Relaxed structures from a DFT study of interstitial H in amorphous In-Zn oxide (In:Zn = 1:3)

They can include metastable forms and reference structures, such as a clean host or a free molecule. Learned potentials proposed many of the starting structures, and made any amorphous part.

A periodic cell (HIn18O81Zn54, charge +1), relaxed in r2SCAN:
154
Lattice="12.4215 0 0 0 12.4215 0 0 0 12.4215" pbc="T T T"
Zn 7.416 4.235 0.093
Zn 4.856 11.251 0.198
In 3.916 4.693 0.262
O 3.393 6.982 0.278
O 10.481 6.578 0.351
Zn 1.474 6.746 0.461
O 6.088 0.499 0.58
Zn 0.879 2.5 0.63
Zn 10.559 4.543 0.566
O 1.692 4.643 0.553
O 1.032 10.326 0.592
O 10.249 11.788 0.573
O 0.133 0.641 0.803
O 5.374 9.282 0.827
In 4.463 1.643 1.326
In 1.95 12.144 1.433
O 8.808 4.298 1.542
O 7.654 7.02 1.502
O 8.137 10.674 1.525
O 11.705 3.327 1.615
O 2.425 1.83 1.652
O 5.056 3.604 1.81
Zn 11.235 7.467 1.848
O 3.999 11.894 1.949
Zn 6.162 5.805 2.003
In 4.117 8.076 2.032
O 8.8 1.222 2.055
In 7.155 8.968 2.064
Zn 7.272 12.351 2.094
O 0.667 6.792 2.23
Zn 11.495 1.163 2.308
Zn 10.004 10.863 2.272
Zn 0.68 9.621 2.358
In 0.567 4.712 2.548
O 11.192 9.301 2.542
Zn 8.84 5.928 2.715
Zn 8.626 2.948 2.898
O 4.466 6.196 2.937
O 2.409 8.736 3.016
O 1.346 11.263 3.349
Zn 4.134 4.172 3.356
O 10.453 6.57 3.416
H 6.104 2.406 3.456
O 2.259 4.075 3.533
Zn 2.133 2.086 3.642
O 5.692 8.612 3.61
O 10.759 12.15 3.553
O 7.239 5.674 3.833
O 8.401 8.864 3.756
Zn 4.522 12.332 3.751
O 0.283 1.627 3.894
O 6.523 11.981 3.874
O 4.022 1.732 4.003
O 6.915 2.435 3.989
Zn 1.462 7.434 4.147
Zn 2.683 10.189 4.287
Zn 9.398 0.656 4.424
In 10.294 8.565 4.439
Zn 0.117 12.186 4.534
O 9.621 2.655 4.592
O 12.361 4.657 4.62
Zn 6.082 10.203 4.712
Zn 11.612 2.891 4.85
Zn 6.704 4.195 4.9
Zn 4.465 6.292 4.964
In 7.363 7.528 4.997
O 12.275 8.009 5.086
O 4.273 10.964 5.085
O 4.79 4.331 5.202
Zn 11.25 6.133 5.216
Zn 6.644 0.847 5.349
Zn 1.839 4.616 5.399
O 2.551 6.497 5.539
Zn 4.091 2.579 5.821
O 9.299 6.992 5.877
O 10.409 9.9 6.049
O 8.436 0.387 6.081
O 2.164 9.41 6.066
O 7.164 9.522 6.207
O 2.28 2.999 6.289
O 5.802 6.864 6.316
O 0.354 11.738 6.379
In 0.066 9.636 6.451
In 9.176 2.748 6.735
O 7.336 3.765 6.685
O 5.395 1.422 6.78
O 11.244 2.413 6.758
Zn 3.591 10.609 6.802
Zn 3.054 7.901 6.963
In 8.785 10.799 6.957
O 11.72 5.906 7.122
Zn 11.611 0.576 7.316
Zn 6.496 5.408 7.453
Zn 11.645 4.01 7.841
Zn 1.034 6.006 7.846
O 4.463 9.11 7.822
In 9.657 6.461 7.851
In 6.426 8.456 7.967
Zn 1.759 2.536 8.054
In 6.558 2.448 8.269
O 9.762 4.373 8.253
O 10.271 11.826 8.256
Zn 4.371 0.633 8.386
O 7.586 6.746 8.447
O 3.203 11.552 8.427
O 0.348 9.734 8.521
Zn 1.264 11.696 8.542
O 0.574 1.11 8.591
O 2.302 7.143 8.584
O 8.56 2.064 8.668
O 0.907 4.247 8.73
O 7.844 9.987 8.796
O 3.388 2.138 9.097
O 5.903 4.317 9.058
O 10.396 7.525 9.434
Zn 9.343 0.502 9.533
O 6.008 0.79 9.511
Zn 4.036 10.071 9.515
Zn 11.313 10.647 9.48
Zn 0.977 8.314 9.65
Zn 4.253 3.683 9.845
Zn 9.146 8.9 9.946
Zn 6.881 11.409 9.899
O 5.479 7.491 10.082
In 9.426 3.59 10.201
Zn 6.672 5.915 10.25
Zn 12.342 1.216 10.47
In 3.458 7.126 10.508
O 2.64 9.105 10.484
O 0.385 11.663 10.491
O 3.172 5.041 10.644
O 10.459 1.695 10.753
In 1.004 4.535 10.828
O 5.415 10.528 10.774
Zn 2.951 1.444 10.937
Zn 11.144 6.587 10.916
O 8.363 5.33 11.039
O 0.734 6.821 11.011
O 10.518 9.899 11.008
O 8.308 12.114 10.99
O 1.264 2.452 11.148
O 11.22 4.539 11.077
Zn 6.24 1.55 11.327
Zn 1.954 10.683 11.312
Zn 6.072 8.771 11.462
O 7.915 2.598 11.582
O 8.014 8.695 11.569
O 4.474 2.594 11.688
O 3.099 12.168 11.847
Zn 8.935 10.504 12.069
Zn 8.609 6.946 12.219
Zn 11.86 11.221 12.226
In 9.206 1.079 12.411
O 5.89 5.403 12.385

A periodic cell (HIn18O81Zn54, charge +1), relaxed in HSE06:
154
Lattice="12.4215 0 0 0 12.4215 0 0 0 12.4215" pbc="T T T"
O 5.892 5.383 0.047
Zn 7.428 4.231 0.096
Zn 4.857 11.243 0.197
In 3.927 4.683 0.277
O 3.398 6.989 0.284
O 10.479 6.59 0.353
Zn 1.487 6.735 0.465
O 6.079 0.492 0.571
Zn 0.857 2.485 0.641
O 1.711 4.646 0.557
Zn 10.559 4.557 0.573
O 1.029 10.331 0.591
O 10.245 11.778 0.559
O 0.119 0.63 0.821
O 5.374 9.276 0.838
In 4.435 1.613 1.286
In 1.937 12.139 1.43
O 7.669 7.049 1.512
O 8.135 10.67 1.526
O 2.41 1.81 1.646
O 11.72 3.359 1.62
O 8.814 4.303 1.557
O 4.999 3.54 1.812
Zn 11.234 7.464 1.863
O 3.984 11.907 1.942
O 8.82 1.228 2
Zn 6.176 5.841 2.021
In 4.12 8.074 2.033
In 7.157 8.978 2.073
Zn 7.282 12.36 2.083
O 0.664 6.785 2.228
Zn 11.472 1.137 2.317
Zn 10.001 10.863 2.264
Zn 0.683 9.626 2.356
In 0.576 4.719 2.55
O 11.194 9.304 2.549
Zn 8.843 5.936 2.716
Zn 8.647 2.921 2.889
O 4.466 6.196 2.928
O 2.416 8.731 3.013
O 1.351 11.261 3.344
H 6.124 2.418 3.412
Zn 4.125 4.158 3.355
O 10.444 6.592 3.434
O 2.248 4.069 3.53
Zn 2.118 2.082 3.626
O 5.701 8.611 3.596
O 10.738 12.141 3.568
Zn 4.509 12.331 3.747
O 7.246 5.685 3.84
O 8.406 8.864 3.762
O 0.263 1.626 3.895
O 6.509 11.991 3.859
O 3.977 1.707 4.049
O 6.919 2.437 3.961
Zn 1.466 7.445 4.159
Zn 2.677 10.179 4.291
In 10.295 8.573 4.44
Zn 9.421 0.642 4.497
Zn 0.12 12.182 4.522
O 9.617 2.638 4.611
O 12.358 4.667 4.613
Zn 6.081 10.205 4.699
Zn 11.615 2.9 4.856
Zn 6.705 4.186 4.881
Zn 4.475 6.287 4.95
In 7.381 7.529 4.992
O 12.274 8.027 5.089
O 4.271 10.952 5.077
O 4.799 4.329 5.189
Zn 11.265 6.151 5.226
Zn 6.641 0.85 5.34
Zn 1.841 4.625 5.386
O 2.567 6.504 5.534
Zn 4.075 2.587 5.826
O 9.3 6.996 5.891
O 8.407 0.34 6.094
O 2.154 9.408 6.074
O 10.405 9.884 6.06
O 7.169 9.52 6.193
O 2.286 3.049 6.331
O 5.819 6.869 6.293
O 0.333 11.733 6.368
In 0.059 9.642 6.456
In 9.187 2.802 6.746
O 7.346 3.774 6.67
O 5.403 1.439 6.783
O 11.235 2.428 6.768
Zn 3.601 10.586 6.797
Zn 3.043 7.892 6.97
In 8.786 10.785 6.954
O 11.727 5.909 7.137
Zn 11.612 0.58 7.319
Zn 6.486 5.408 7.433
O 4.478 9.091 7.82
Zn 11.642 4.021 7.854
Zn 1.028 5.995 7.904
In 9.657 6.466 7.851
In 6.437 8.463 7.928
Zn 1.762 2.55 8.079
O 10.264 11.83 8.25
In 6.565 2.45 8.252
O 9.759 4.39 8.269
Zn 4.379 0.643 8.39
O 7.574 6.757 8.426
O 3.222 11.547 8.414
O 0.349 9.732 8.515
Zn 1.282 11.697 8.533
O 0.58 1.104 8.583
O 8.56 2.089 8.647
O 2.306 7.141 8.6
O 0.89 4.245 8.774
O 7.838 9.983 8.772
O 5.9 4.305 9.035
O 3.391 2.137 9.107
O 10.371 7.505 9.441
Zn 9.333 0.521 9.51
O 6.024 0.801 9.498
Zn 4.042 10.056 9.507
Zn 11.319 10.659 9.467
Zn 1.001 8.326 9.654
Zn 4.257 3.686 9.852
Zn 9.139 8.898 9.943
Zn 6.877 11.403 9.894
O 5.469 7.468 10.111
In 9.425 3.599 10.209
Zn 6.697 5.926 10.197
Zn 12.343 1.216 10.456
In 3.461 7.119 10.528
O 2.652 9.103 10.494
O 0.392 11.663 10.484
O 10.456 1.701 10.735
O 3.18 5.042 10.665
O 5.417 10.519 10.767
Zn 2.943 1.455 10.943
In 1.008 4.532 10.859
Zn 11.151 6.583 10.921
O 8.347 5.331 11.039
O 0.736 6.811 11.012
O 10.512 9.906 10.984
O 8.31 12.118 10.971
O 11.213 4.534 11.085
O 1.251 2.452 11.162
Zn 6.251 1.547 11.323
Zn 1.958 10.686 11.32
Zn 6.07 8.767 11.468
O 7.931 2.6 11.571
O 8.013 8.697 11.56
O 4.481 2.591 11.679
O 3.098 12.173 11.852
Zn 8.933 10.504 12.06
Zn 8.607 6.953 12.228
Zn 11.854 11.206 12.211
In 9.215 1.066 12.378

A periodic cell (HIn18O81Zn54, charge +1), relaxed in r2SCAN:
154
Lattice="12.4215 0 0 0 12.4215 0 0 0 12.4215" pbc="T T T"
O 5.847 5.358 0
Zn 7.339 4.111 0.171
O 3.256 7.166 0.196
Zn 4.825 11.185 0.188
O 10.426 6.592 0.257
Zn 1.335 6.917 0.28
O 6.09 0.355 0.532
O 10.189 11.657 0.463
Zn 10.504 4.547 0.615
O 1.623 4.693 0.581
In 3.8 4.957 0.602
O 0.985 10.31 0.637
Zn 0.891 2.564 0.66
O 5.363 9.282 0.827
O 0.075 0.71 0.896
In 4.409 1.55 1.054
O 7.675 7.048 1.518
In 1.905 12.139 1.493
O 2.426 1.817 1.645
O 8.748 4.272 1.605
O 8.12 10.658 1.571
O 11.723 3.402 1.669
O 4.986 3.462 1.678
Zn 11.061 7.524 1.786
O 8.77 1.204 2.033
Zn 6.205 5.858 2.005
O 0.504 6.964 1.965
In 4.019 8.165 2.009
O 3.959 11.869 1.955
In 7.107 8.971 2.117
Zn 7.226 12.347 2.111
Zn 10.008 10.952 2.275
Zn 11.473 1.397 2.387
Zn 0.623 9.458 2.377
In 0.557 4.938 2.526
O 4.349 6.138 2.453
O 11.084 9.329 2.561
Zn 8.784 5.893 2.791
Zn 8.459 2.89 2.957
O 2.355 8.702 3.108
O 1.234 11.231 3.322
O 10.409 6.579 3.387
Zn 5.051 3.04 3.5
O 2.303 4.29 3.5
O 10.761 12.271 3.525
Zn 2.144 2.309 3.558
O 5.588 8.59 3.608
Zn 4.494 12.335 3.747
O 8.264 8.826 3.841
O 0.332 1.717 3.927
O 7.131 5.723 3.858
O 6.472 11.99 3.883
O 6.879 2.516 4.06
O 3.85 1.642 4.203
Zn 3.79 5.509 4.172
Zn 2.644 10.305 4.236
In 10.181 8.55 4.432
Zn 9.396 0.67 4.486
Zn 0.127 12.27 4.513
O 9.611 2.669 4.63
O 12.282 4.687 4.556
Zn 1.643 7.758 4.714
Zn 6.009 10.216 4.717
Zn 11.57 2.918 4.854
Zn 6.756 4.265 5.036
O 4.806 4.193 5.117
In 7.157 7.519 5.058
O 12.177 8.018 5.104
O 4.216 10.965 5.113
Zn 11.232 6.172 5.199
Zn 6.646 0.966 5.282
Zn 1.635 4.55 5.396
O 2.625 6.347 5.606
O 9.228 6.956 5.86
O 2.034 9.344 5.935
Zn 3.979 2.604 5.983
O 10.327 9.936 6.006
O 8.399 0.397 6.101
O 7.077 9.542 6.22
O 2.181 3.045 6.357
In 12.395 9.696 6.408
O 0.305 11.787 6.368
O 5.732 6.876 6.596
O 5.392 1.482 6.772
O 11.24 2.446 6.786
In 9.168 2.801 6.765
O 7.363 3.885 6.813
Zn 3.489 10.344 6.775
In 8.716 10.824 6.929
Zn 3.744 7.337 6.965
O 11.787 5.888 7.1
Zn 11.566 0.608 7.326
Zn 6.586 5.488 7.698
Zn 1.136 5.965 7.789
In 9.715 6.459 7.809
Zn 11.665 4.022 7.889
O 4.455 9.036 7.859
In 6.44 8.481 8.014
Zn 1.731 2.531 8.122
Zn 4.374 0.578 8.288
In 6.521 2.463 8.286
O 9.796 4.394 8.304
O 3.19 11.502 8.334
O 10.237 11.828 8.261
Zn 1.272 11.696 8.435
O 2.477 7.046 8.496
O 0.332 9.761 8.473
O 0.555 1.075 8.615
O 7.736 6.898 8.571
O 8.54 2.094 8.687
O 0.922 4.252 8.778
O 7.847 9.985 8.777
O 3.405 2.106 9.039
O 5.886 4.298 9.165
O 6.039 0.687 9.391
O 10.448 7.511 9.423
Zn 1.062 8.268 9.426
Zn 11.329 10.704 9.438
Zn 9.289 0.507 9.523
Zn 3.983 10.073 9.494
Zn 8.917 8.627 9.814
Zn 6.851 11.346 9.851
Zn 4.253 3.606 10.019
O 5.47 7.421 10.111
In 9.391 3.57 10.234
O 2.583 9.086 10.414
Zn 12.321 1.225 10.471
Zn 6.509 5.787 10.492
In 3.435 7.08 10.471
O 0.301 11.633 10.542
O 5.382 10.475 10.743
Zn 2.925 1.32 10.824
O 10.437 1.654 10.757
O 3.211 4.998 10.814
Zn 11.131 6.43 10.835
O 0.711 6.8 10.826
In 1.051 4.508 10.862
O 10.381 9.798 10.856
O 8.271 12.071 10.971
O 11.216 4.459 11.126
O 8.301 5.254 11.098
Zn 6.327 1.357 11.242
O 1.283 2.406 11.169
H 10.899 9.047 11.169
Zn 1.886 10.6 11.334
O 4.566 2.302 11.504
Zn 6.014 8.728 11.467
O 7.973 8.671 11.543
O 7.9 2.532 11.601
O 3.031 12.104 11.863
Zn 8.788 10.453 12.079
Zn 8.544 6.89 12.212
In 9.204 1.029 12.418
Zn 11.945 11.46 12.358

A periodic cell (HIn18O81Zn54, charge +1), relaxed in HSE06:
154
Lattice="12.4215 0 0 0 12.4215 0 0 0 12.4215" pbc="T T T"
O 5.85 5.309 0.045
Zn 7.38 4.101 0.182
O 3.26 7.156 0.206
Zn 4.821 11.181 0.183
O 10.427 6.6 0.262
Zn 1.345 6.891 0.289
O 6.072 0.358 0.529
O 10.179 11.652 0.453
Zn 10.511 4.555 0.622
O 1.633 4.686 0.582
In 3.8 4.947 0.618
O 0.987 10.317 0.64
Zn 0.878 2.547 0.66
O 5.354 9.276 0.832
O 0.066 0.698 0.908
In 4.386 1.537 1.039
O 7.665 7.054 1.513
In 1.9 12.134 1.484
O 2.411 1.798 1.639
O 8.76 4.276 1.626
O 8.114 10.647 1.566
O 4.92 3.431 1.69
O 11.732 3.411 1.673
Zn 11.075 7.518 1.801
O 3.946 11.883 1.948
O 8.771 1.211 1.988
Zn 6.204 5.869 2.023
O 0.503 6.931 1.966
In 4.021 8.162 2.009
In 7.109 8.968 2.111
Zn 7.229 12.348 2.094
Zn 10.005 10.954 2.267
Zn 11.475 1.387 2.396
Zn 0.627 9.478 2.381
In 0.561 4.924 2.529
O 4.347 6.143 2.45
O 11.089 9.333 2.569
Zn 8.781 5.91 2.789
Zn 8.473 2.866 2.96
O 2.361 8.696 3.103
O 1.244 11.241 3.317
O 10.402 6.596 3.397
Zn 2.146 2.304 3.545
Zn 5.056 3.015 3.506
O 2.293 4.286 3.499
O 10.745 12.273 3.534
O 5.602 8.588 3.59
Zn 4.488 12.332 3.741
O 8.275 8.801 3.824
O 0.326 1.722 3.936
O 7.137 5.732 3.869
O 6.463 12.002 3.867
O 6.888 2.524 4.067
O 3.84 1.633 4.213
Zn 3.783 5.505 4.165
Zn 2.641 10.299 4.231
In 10.185 8.552 4.429
Zn 9.416 0.663 4.543
Zn 0.13 12.272 4.503
O 12.277 4.693 4.554
O 9.61 2.659 4.66
Zn 1.647 7.774 4.734
Zn 6.016 10.22 4.691
Zn 11.575 2.924 4.87
Zn 6.744 4.269 5.043
In 7.176 7.519 5.05
O 4.803 4.192 5.099
O 12.176 8.032 5.111
O 4.221 10.949 5.098
Zn 11.245 6.186 5.204
Zn 6.651 0.965 5.282
Zn 1.634 4.556 5.385
O 2.634 6.354 5.604
O 9.249 6.955 5.87
O 2.014 9.374 5.93
Zn 3.973 2.616 5.976
O 10.321 9.921 6.01
O 8.376 0.344 6.104
O 7.093 9.534 6.187
O 2.187 3.081 6.381
In 12.381 9.701 6.408
O 0.279 11.787 6.364
O 5.762 6.87 6.594
O 5.4 1.508 6.776
O 11.231 2.467 6.805
In 9.181 2.875 6.779
O 7.373 3.916 6.82
Zn 3.507 10.324 6.761
In 8.721 10.814 6.925
Zn 3.773 7.294 6.981
O 11.809 5.896 7.113
Zn 11.553 0.62 7.338
Zn 6.626 5.516 7.744
Zn 1.153 5.945 7.831
In 9.743 6.485 7.81
Zn 11.665 4.042 7.905
O 4.473 9.02 7.852
In 6.455 8.505 7.962
Zn 1.733 2.534 8.133
Zn 4.386 0.589 8.291
In 6.532 2.476 8.274
O 9.796 4.427 8.319
O 3.21 11.497 8.311
O 10.229 11.836 8.259
Zn 1.289 11.697 8.354
O 2.493 7.042 8.512
O 0.332 9.766 8.46
O 0.564 1.061 8.604
O 7.765 6.968 8.554
O 8.544 2.126 8.666
O 7.83 10.002 8.747
O 0.916 4.245 8.809
O 3.402 2.099 9.045
O 5.888 4.29 9.168
O 6.055 0.709 9.382
O 10.445 7.506 9.437
Zn 1.085 8.283 9.421
Zn 11.333 10.713 9.432
Zn 9.276 0.529 9.506
Zn 3.982 10.058 9.482
Zn 8.874 8.602 9.794
Zn 6.843 11.352 9.846
Zn 4.249 3.598 10.023
O 5.45 7.382 10.149
In 9.39 3.582 10.238
O 2.588 9.087 10.422
Zn 12.318 1.215 10.455
In 3.424 7.072 10.492
Zn 6.455 5.745 10.556
O 0.284 11.633 10.551
O 10.431 1.662 10.744
O 5.381 10.468 10.73
Zn 2.913 1.322 10.829
O 3.215 4.993 10.829
Zn 11.145 6.43 10.845
O 0.724 6.786 10.826
O 10.352 9.8 10.82
In 1.058 4.5 10.881
O 8.266 12.079 10.958
O 11.21 4.456 11.13
O 8.287 5.254 11.097
H 10.848 9.032 11.111
Zn 6.325 1.365 11.245
O 1.267 2.404 11.171
Zn 1.87 10.609 11.328
O 4.558 2.292 11.504
Zn 6.006 8.726 11.462
O 7.964 8.667 11.536
O 7.914 2.531 11.588
O 3.027 12.1 11.861
Zn 8.784 10.452 12.063
Zn 8.549 6.894 12.214
In 9.206 1.018 12.39
Zn 11.939 11.456 12.362

A periodic cell (HIn18O81Zn54, charge +1), relaxed in r2SCAN:
154
Lattice="12.4215 0 0 0 12.4215 0 0 0 12.4215" pbc="T T T"
In 9.268 1.092 0.018
Zn 7.548 4.216 0.027
Zn 4.868 11.267 0.178
O 10.418 6.608 0.338
Zn 1.224 6.904 0.415
Zn 10.503 4.528 0.548
O 3.202 6.973 0.458
O 6.132 0.462 0.561
O 1.261 4.765 0.626
O 1.052 10.36 0.618
O 10.258 11.768 0.563
Zn 0.812 2.588 0.676
O 5.364 9.326 0.795
O 0.13 0.682 0.857
In 4.454 1.684 1.051
O 7.444 6.856 1.296
O 8.772 4.276 1.531
In 1.95 12.217 1.464
O 2.457 1.95 1.602
In 3.164 4.983 1.571
O 8.179 10.638 1.634
O 11.568 3.273 1.668
O 4.846 3.677 1.811
Zn 11.123 7.523 1.859
In 7.213 8.859 1.901
O 4.002 12.01 1.936
Zn 6.083 5.577 1.963
In 4.133 8.182 2.041
O 8.809 1.204 2.087
Zn 7.253 12.345 2.102
Zn 11.464 1.271 2.349
O 0.622 6.969 2.253
Zn 10.057 10.913 2.293
Zn 0.697 9.612 2.361
Zn 8.813 6.011 2.635
O 11.187 9.316 2.599
In 0.064 4.905 2.698
O 4.421 6.241 2.826
Zn 8.489 2.948 2.915
O 2.451 8.802 3.055
O 10.646 6.123 3.236
O 2.092 4.333 3.298
O 1.333 11.288 3.342
O 8.617 8.205 3.382
Zn 2.092 2.333 3.541
O 5.83 8.63 3.532
Zn 4.991 3.1 3.611
O 10.78 12.2 3.569
O 7.206 5.595 3.74
Zn 4.495 12.391 3.747
O 0.315 1.683 3.899
O 6.489 12.015 3.871
O 6.846 2.465 3.955
Zn 1.465 7.484 4.136
O 3.795 1.686 4.228
Zn 9.346 0.718 4.333
Zn 2.651 10.255 4.321
In 10.281 8.595 4.482
Zn 0.144 12.246 4.534
O 9.616 2.688 4.601
Zn 6.069 10.239 4.636
O 12.337 4.623 4.817
Zn 4.419 6.055 4.811
Zn 11.599 2.844 4.91
Zn 6.891 4.171 4.95
In 7.311 7.456 4.86
O 12.234 7.994 5.083
O 4.281 10.971 5.075
O 4.878 4.219 5.24
Zn 6.643 0.973 5.28
Zn 1.863 4.68 5.292
Zn 11.198 6.129 5.271
O 2.593 6.521 5.456
O 9.317 6.963 5.803
O 8.434 0.417 6.045
O 7.294 9.476 6.001
O 10.412 9.942 6.022
Zn 3.993 2.593 6.053
O 2.169 9.383 6.07
O 5.748 6.837 6.18
O 2.217 3.145 6.328
In 0.084 9.638 6.45
O 0.37 11.731 6.364
In 9.165 2.666 6.74
O 7.373 3.774 6.746
O 5.389 1.432 6.783
O 11.237 2.369 6.801
Zn 3.605 10.585 6.795
Zn 3.093 7.835 6.924
In 8.801 10.871 6.921
O 11.69 5.985 7.199
Zn 11.646 0.549 7.342
Zn 6.332 5.382 7.372
Zn 11.626 4.039 7.773
In 9.589 6.43 7.83
In 6.476 8.464 7.76
O 4.517 9.075 7.769
Zn 1.004 6.018 7.946
Zn 1.733 2.59 8.086
O 9.748 4.353 8.216
In 6.533 2.455 8.281
O 7.497 6.729 8.337
O 10.277 11.817 8.264
Zn 4.378 0.601 8.4
O 3.236 11.491 8.442
O 0.369 9.745 8.519
O 0.625 1.085 8.602
O 2.336 7.139 8.575
Zn 1.309 11.678 8.565
O 8.55 2.037 8.687
O 7.825 9.977 8.691
O 0.826 4.242 8.768
O 3.401 2.15 9.045
O 5.805 4.315 9.006
O 6.064 0.704 9.415
O 10.236 7.497 9.443
Zn 4.064 9.954 9.493
Zn 11.345 10.642 9.501
Zn 9.346 0.479 9.557
Zn 1.067 8.334 9.622
Zn 6.897 11.354 9.838
Zn 9.095 8.946 9.935
Zn 4.203 3.708 9.984
Zn 6.644 5.866 10.119
In 9.46 3.552 10.151
O 5.43 7.4 10.198
Zn 12.39 1.213 10.471
O 0.425 11.642 10.516
O 2.7 9.048 10.552
O 10.505 1.653 10.745
O 3.037 5 10.699
In 3.443 7 10.68
O 5.42 10.52 10.738
Zn 2.958 1.434 10.864
In 0.976 4.533 10.861
O 8.332 5.322 10.942
Zn 11.089 6.594 10.882
O 0.646 6.893 10.968
O 10.461 9.916 10.973
O 8.265 12.128 11.01
O 11.172 4.542 11.088
Zn 6.403 1.389 11.242
O 1.285 2.447 11.197
Zn 2.009 10.653 11.349
Zn 6.043 8.768 11.418
O 4.667 2.419 11.503
O 8 2.562 11.549
O 7.987 8.743 11.617
O 3.107 12.191 11.858
Zn 8.571 6.93 12.108
Zn 8.933 10.527 12.093
H 5.238 4.348 12.169
O 5.838 5.109 12.259
Zn 11.915 11.31 12.257

A periodic cell (HIn18O81Zn54, charge +1), relaxed in HSE06:
154
Lattice="12.4215 0 0 0 12.4215 0 0 0 12.4215" pbc="T T T"
Zn 7.58 4.203 0.026
O 5.864 5.082 0.002
Zn 4.864 11.256 0.179
O 10.432 6.616 0.335
Zn 1.232 6.874 0.411
O 3.204 6.962 0.465
O 10.245 11.751 0.539
O 6.105 0.456 0.561
Zn 10.513 4.541 0.55
O 1.282 4.76 0.617
O 1.041 10.36 0.615
Zn 0.795 2.575 0.68
O 5.361 9.313 0.811
O 0.1 0.67 0.862
In 4.402 1.641 1.034
O 7.497 6.913 1.318
O 8.789 4.284 1.542
In 1.923 12.204 1.459
O 2.415 1.901 1.605
In 3.162 4.976 1.587
O 8.169 10.644 1.623
O 11.58 3.3 1.68
O 4.742 3.596 1.801
Zn 11.131 7.524 1.866
In 7.212 8.885 1.928
O 3.973 12.002 1.931
O 8.826 1.212 2.028
Zn 6.115 5.657 1.977
In 4.127 8.174 2.037
Zn 7.258 12.363 2.091
O 0.623 6.953 2.252
Zn 10.05 10.916 2.277
Zn 11.447 1.273 2.352
Zn 0.694 9.614 2.359
Zn 8.829 6.008 2.638
O 11.184 9.319 2.606
In 0.064 4.911 2.709
O 4.426 6.237 2.814
Zn 8.509 2.922 2.9
O 2.453 8.793 3.047
O 10.65 6.147 3.249
O 2.075 4.328 3.291
O 1.332 11.28 3.338
O 8.615 8.265 3.42
Zn 2.086 2.322 3.529
O 5.828 8.627 3.529
Zn 4.995 3.084 3.596
O 10.761 12.197 3.568
O 7.22 5.614 3.743
Zn 4.481 12.384 3.738
O 0.299 1.684 3.902
O 6.856 2.467 3.94
O 6.476 12.026 3.859
Zn 1.468 7.486 4.141
O 3.788 1.68 4.229
Zn 2.647 10.242 4.318
Zn 9.373 0.706 4.396
In 10.293 8.602 4.489
Zn 0.14 12.244 4.514
O 9.614 2.673 4.617
Zn 6.065 10.245 4.625
O 12.334 4.631 4.815
Zn 4.434 6.058 4.805
Zn 11.604 2.851 4.924
Zn 6.889 4.168 4.931
In 7.33 7.465 4.857
O 12.237 8.012 5.089
O 4.275 10.963 5.067
O 4.887 4.22 5.213
Zn 6.646 0.977 5.274
Zn 1.867 4.677 5.279
Zn 11.213 6.144 5.285
O 2.607 6.518 5.446
O 9.324 6.971 5.814
Zn 3.995 2.604 6.034
O 7.296 9.487 5.992
O 10.41 9.931 6.035
O 8.418 0.392 6.059
O 2.161 9.382 6.072
O 5.776 6.838 6.16
O 2.231 3.169 6.347
O 0.351 11.729 6.345
In 0.082 9.649 6.452
In 9.166 2.702 6.747
O 7.377 3.783 6.733
O 5.396 1.45 6.784
O 11.222 2.378 6.811
Zn 3.613 10.561 6.79
Zn 3.078 7.828 6.923
In 8.808 10.867 6.92
O 11.692 5.983 7.211
Zn 11.652 0.553 7.341
Zn 6.344 5.387 7.365
In 6.491 8.481 7.716
Zn 11.615 4.046 7.785
In 9.594 6.435 7.825
O 4.532 9.057 7.769
Zn 1.006 5.991 7.981
Zn 1.748 2.598 8.1
O 9.737 4.368 8.228
In 6.534 2.462 8.271
O 7.493 6.755 8.323
O 10.272 11.828 8.255
Zn 4.385 0.614 8.401
O 3.255 11.488 8.428
O 0.372 9.751 8.509
O 0.636 1.078 8.589
O 2.325 7.144 8.571
Zn 1.328 11.678 8.56
O 8.542 2.062 8.67
O 7.817 9.986 8.662
O 0.807 4.228 8.789
O 5.819 4.312 9.004
O 3.41 2.155 9.056
O 6.074 0.72 9.409
O 10.217 7.477 9.443
Zn 9.332 0.499 9.534
Zn 4.069 9.943 9.487
Zn 11.349 10.657 9.485
Zn 1.08 8.342 9.617
Zn 6.886 11.354 9.833
Zn 9.091 8.945 9.914
Zn 4.226 3.711 10.018
Zn 6.674 5.888 10.075
In 9.457 3.558 10.153
O 5.418 7.361 10.26
Zn 12.387 1.215 10.452
O 0.428 11.643 10.508
O 2.705 9.045 10.556
O 10.498 1.658 10.726
O 3.024 5.01 10.662
In 3.436 6.995 10.694
O 5.421 10.506 10.735
Zn 2.947 1.439 10.863
In 0.982 4.523 10.871
O 8.318 5.326 10.947
Zn 11.099 6.588 10.878
O 10.457 9.917 10.94
O 0.649 6.885 10.961
O 8.264 12.128 10.988
O 11.166 4.533 11.086
Zn 6.392 1.394 11.249
O 1.27 2.444 11.202
Zn 6.045 8.762 11.431
Zn 2.005 10.653 11.355
O 4.656 2.406 11.512
O 8.011 2.557 11.532
O 7.988 8.744 11.585
O 3.102 12.191 11.86
Zn 8.585 6.946 12.114
Zn 8.929 10.519 12.07
Zn 11.907 11.304 12.241
In 9.271 1.071 12.401
H 5.27 4.319 12.39
